Relaxed structures: MgAgScTe3

In MgAgScTe3, a fraction x of the Mg atoms was replaced by Cd. Every composition used one cell of 12 atoms with 2 of these sites, and the atoms and the lattice relaxed.

MgAgScTe3 (Cm), relaxed in PBEsol (our DFT code):
{"group": "Cm", "cell": {"a": 14.881, "b": 4.593, "c": 6.395, "beta": 115.13}, "sites": [["Ag", "2a", 0.4954, 0.5, 0.9922], ["Mg", "2a", 0.3333, 0, 0.3398], ["Sc", "2a", 0.1622, 0.5, 0.6741], ["Te", "2a", 0.1608, 0, 0.4206], ["Te", "2a", 0.3302, 0.5, 0.0886], ["Te", "2a", 0.498, 0, 0.7602]]}

MgCdAg2Sc2Te6 (P1), relaxed in r2SCAN (our DFT code):
12
Lattice="-4.7779 2.3177 -5.8536 -7.5684 -2.3184 0.008 -2.7901 4.6365 5.8621" pbc="T T T"
Ag -12.29 0.01 -5.832
Sc -8.203 0.002 -3.792
Te -10.956 -0.03 -3.338
Mg -4.134 0.001 -1.903
Cd -11.706 2.315 -1.914
Te -6.857 0.001 -1.402
Te -6.895 4.635 -1.386
Ag -7.494 2.308 0.032
Te -2.75 -0.002 0.573
Te -10.292 2.321 0.609
Sc -3.422 2.316 2.051
Te -6.169 2.346 2.525

MgCdAg2Sc2Te6 (P1), relaxed in MS0 (VASP):
12
Lattice="-4.7866 2.3049 -5.8256 -7.565 -2.3223 -0.0127 -2.7713 4.6388 5.8255" pbc="T T T"
Sc -8.207 -0.027 -3.773
Te -10.993 -0.024 -3.37
Mg -4.142 0.001 -1.906
Cd -11.699 2.316 -1.929
Te -6.863 0 -1.354
Te -6.875 4.633 -1.333
Ag -7.493 2.31 -0.001
Ag -15.071 4.631 -0.015
Te -2.71 -0.016 0.544
Te -10.247 2.299 0.561
Sc -3.408 2.299 2.055
Te -6.19 2.345 2.466

CdAgScTe3 (P1), relaxed in PBEsol (our DFT code):
12
Lattice="-4.7269 2.298 -5.789 -7.4814 -2.3001 0.0023 -2.7536 4.5994 5.7927" pbc="T T T"
Sc -8.094 -0.003 -3.758
Te -10.833 -0.001 -3.34
Cd -4.092 -0.001 -1.897
Cd -11.573 2.298 -1.894
Te -6.82 0.001 -1.342
Te -6.82 4.599 -1.341
Ag -7.429 2.3 0.017
Ag -14.909 4.599 0.02
Te -2.678 -0.001 0.582
Te -10.159 2.297 0.585
Sc -3.367 2.298 2.032
Te -6.106 2.299 2.449

CdAgScTe3 (started in P1), relaxed in r2SCAN (our DFT code):
{"group": "Cm", "cell": {"a": 15.147, "b": 4.65, "c": 6.502, "beta": 115.37}, "sites": [["Ag", "2a", 0.4955, 0.5, 0.9941], ["Cd", "2a", 0.3339, 0, 0.34], ["Sc", "2a", 0.1608, 0.5, 0.6721], ["Te", "2a", 0.1616, 0, 0.425], ["Te", "2a", 0.3288, 0.5, 0.083], ["Te", "2a", 0.4991, 0, 0.7612]]}
